Relaxed structures: R-3m RbNdO2(0001) on P63/mmc MoS2(0001)

6 cells of RbNdO2(0001) on 8 of MoS2(0001), with [1-100] along [11-20]; the film is strained by +0.9% and +0.9% in the plane and −0.6% along its normal. The learned potential PET-MAD placed the film on the substrate, for up to three pairs of terminations. DFT then relaxed up to 6 Å on each side of the interface, with the rest of the substrate held and the rest of the film rigid, and the same atoms of each slab alone.

The interface (32 Mo, 18 Nd, 36 O, 18 Rb and 64 S atoms), relaxed in r2SCAN+rVV10:
168
Lattice="6.3495 0 0 0 10.9977 0 0 0 57.6" pbc="T T F"
S 1.586 0.918 6.88
S 4.761 0.918 6.88
S 3.174 3.667 6.88
S 6.348 3.667 6.88
S 1.586 6.417 6.88
S 4.761 6.417 6.88
S 3.174 9.166 6.88
S 6.348 9.166 6.88
Mo 3.173 1.833 8.435
Mo 6.347 1.833 8.435
Mo 1.585 4.583 8.435
Mo 4.76 4.583 8.435
Mo 3.173 7.332 8.435
Mo 6.347 7.332 8.435
Mo 1.585 10.082 8.435
Mo 4.76 10.082 8.435
S 1.585 0.918 9.991
S 4.76 0.918 9.991
S 3.173 3.668 9.991
S 6.347 3.668 9.991
S 1.585 6.417 9.991
S 4.76 6.417 9.991
S 3.173 9.167 9.991
S 6.347 9.167 9.991
S 0 1.833 13.041
S 3.175 1.833 13.041
S 1.587 4.582 13.041
S 4.762 4.582 13.041
S 0 7.332 13.041
S 3.175 7.332 13.041
S 1.587 10.081 13.041
S 4.762 10.081 13.041
Mo 1.587 0.916 14.597
Mo 4.762 0.916 14.597
Mo 0 3.666 14.597
Mo 3.175 3.666 14.597
Mo 1.587 6.415 14.597
Mo 4.762 6.415 14.597
Mo 0 9.165 14.597
Mo 3.175 9.165 14.597
S 0 1.833 16.152
S 3.175 1.833 16.152
S 1.587 4.582 16.152
S 4.762 4.582 16.152
S 0 7.332 16.152
S 3.175 7.332 16.152
S 1.587 10.081 16.152
S 4.762 10.081 16.152
S 1.587 0.916 19.242
S 4.762 0.916 19.242
S 0 3.666 19.242
S 3.175 3.666 19.242
S 1.587 6.415 19.242
S 4.762 6.415 19.242
S 0 9.165 19.242
S 3.175 9.165 19.242
Mo 0 1.833 20.798
Mo 3.175 1.833 20.798
Mo 1.587 4.582 20.798
Mo 4.762 4.582 20.798
Mo 0 7.332 20.798
Mo 3.175 7.332 20.798
Mo 1.587 10.081 20.798
Mo 4.762 10.081 20.798
S 1.587 0.916 22.353
S 4.762 0.916 22.353
S 0 3.666 22.353
S 3.175 3.666 22.353
S 1.587 6.415 22.353
S 4.762 6.415 22.353
S 0 9.165 22.353
S 3.175 9.165 22.353
S 0.001 1.831 25.407
S 3.18 1.829 25.406
S 1.597 4.586 25.409
S 4.768 4.591 25.408
S 0.004 7.333 25.425
S 3.182 7.335 25.422
S 1.595 10.075 25.422
S 4.767 10.072 25.42
Mo 1.594 0.921 26.962
Mo 4.761 0.911 26.965
Mo 0.002 3.669 26.957
Mo 3.188 3.661 26.96
Mo 1.596 6.416 26.972
Mo 4.765 6.413 26.977
Mo 0.005 9.165 26.979
Mo 3.184 9.162 26.981
S 3.18 1.835 28.519
S 6.346 1.838 28.501
S 1.601 4.57 28.502
S 4.769 4.577 28.522
S 0.006 7.326 28.53
S 3.178 7.328 28.536
S 1.595 10.095 28.522
S 4.77 10.085 28.533
Rb 1.026 1.545 31.706
Rb 0.847 5.249 31.712
Rb 0.886 8.872 31.697
O 2.037 3.391 33.511
O 2.025 7.053 33.515
O 2.041 10.712 33.512
O 5.411 1.553 33.653
O 5.393 5.224 33.678
O 5.4 8.879 33.668
Nd 3.229 1.553 34.617
Nd 3.214 5.219 34.606
Nd 3.218 8.884 34.606
Nd 0.024 3.383 34.809
Nd 0.019 7.054 34.829
Nd 0.025 10.719 34.806
O 4.203 3.38 35.873
O 4.197 7.054 35.88
O 4.205 10.722 35.871
O 1.141 1.552 35.957
O 1.138 5.216 35.964
O 1.139 8.888 35.963
Rb 5.324 1.553 37.959
Rb 2.149 3.386 37.959
Rb 5.324 5.219 37.959
Rb 2.149 7.051 37.959
Rb 5.324 8.884 37.959
Rb 2.149 10.717 37.959
O 3.208 1.553 40.019
O 0.033 3.386 40.019
O 3.208 5.219 40.019
O 0.033 7.052 40.019
O 3.208 8.885 40.019
O 0.033 10.718 40.019
Nd 1.091 1.553 41.198
Nd 4.266 3.386 41.198
Nd 1.091 5.219 41.198
Nd 4.266 7.052 41.198
Nd 1.091 8.884 41.198
Nd 4.266 10.717 41.198
O 5.324 1.552 42.376
O 2.149 3.385 42.376
O 5.324 5.218 42.376
O 2.149 7.051 42.376
O 5.324 8.884 42.376
O 2.149 10.717 42.376
Rb 3.207 1.553 44.437
Rb 0.033 3.386 44.437
Rb 3.207 5.219 44.437
Rb 0.033 7.051 44.437
Rb 3.207 8.884 44.437
Rb 0.033 10.717 44.437
O 1.038 1.549 46.409
O 1.038 5.215 46.409
O 1.038 8.88 46.409
O 4.335 3.38 46.496
O 4.335 7.046 46.496
O 4.335 10.712 46.496
Nd 2.16 3.381 47.575
Nd 2.16 7.047 47.575
Nd 2.16 10.713 47.575
Nd 5.317 1.548 47.822
Nd 5.317 5.214 47.822
Nd 5.317 8.88 47.822
O 3.139 1.547 48.773
O 3.139 5.213 48.773
O 3.139 8.879 48.773
O 0.154 3.381 48.961
O 0.154 7.047 48.961
O 0.154 10.713 48.961
Rb 1.303 1.552 50.748
Rb 1.303 5.218 50.748
Rb 1.303 8.884 50.748

The strained slab of R-3m RbNdO2(0001) alone (18 Nd, 36 O and 18 Rb atoms), relaxed in r2SCAN+rVV10:
72
Lattice="6.3495 0 0 0 10.9977 0 0 0 33.6" pbc="T T F"
Rb 0.92 1.551 7.381
Rb 0.92 5.217 7.381
Rb 0.92 8.883 7.381
O 2.035 3.384 9.066
O 2.035 7.05 9.066
O 2.035 10.716 9.066
O 5.412 1.551 9.239
O 5.412 5.217 9.239
O 5.412 8.883 9.239
Nd 3.235 1.551 10.216
Nd 3.235 5.217 10.216
Nd 3.235 8.883 10.216
Nd 0.031 3.384 10.429
Nd 0.031 7.05 10.429
Nd 0.031 10.716 10.429
O 1.155 1.551 11.543
O 4.208 3.384 11.457
O 1.155 5.217 11.543
O 4.208 7.05 11.457
O 1.155 8.883 11.543
O 4.208 10.716 11.457
Rb 5.338 1.551 13.563
Rb 2.163 3.384 13.563
Rb 5.338 5.217 13.563
Rb 2.163 7.049 13.563
Rb 5.338 8.882 13.563
Rb 2.163 10.715 13.563
O 3.222 1.551 15.623
O 0.047 3.384 15.623
O 3.222 5.217 15.623
O 0.047 7.05 15.623
O 3.222 8.883 15.623
O 0.047 10.716 15.623
Nd 1.105 1.551 16.802
Nd 4.28 3.384 16.802
Nd 1.105 5.217 16.802
Nd 4.28 7.05 16.802
Nd 1.105 8.882 16.802
Nd 4.28 10.716 16.802
O 5.338 1.55 17.98
O 2.163 3.383 17.98
O 5.338 5.216 17.98
O 2.163 7.049 17.98
O 5.338 8.882 17.98
O 2.163 10.715 17.98
Rb 3.222 1.551 20.041
Rb 0.047 3.384 20.041
Rb 3.222 5.217 20.041
Rb 0.047 7.049 20.041
Rb 3.222 8.882 20.041
Rb 0.047 10.715 20.041
O 1.052 1.547 22.013
O 1.052 5.213 22.013
O 1.052 8.878 22.013
O 4.35 3.378 22.1
O 4.35 7.044 22.1
O 4.35 10.71 22.1
Nd 2.174 3.379 23.179
Nd 2.174 7.045 23.179
Nd 2.174 10.711 23.179
Nd 5.331 1.546 23.426
Nd 5.331 5.212 23.426
Nd 5.331 8.878 23.426
O 3.153 1.545 24.377
O 3.153 5.211 24.377
O 3.153 8.877 24.377
O 0.168 3.379 24.564
O 0.168 7.045 24.564
O 0.168 10.711 24.564
Rb 1.317 1.55 26.352
Rb 1.317 5.216 26.352
Rb 1.317 8.882 26.352
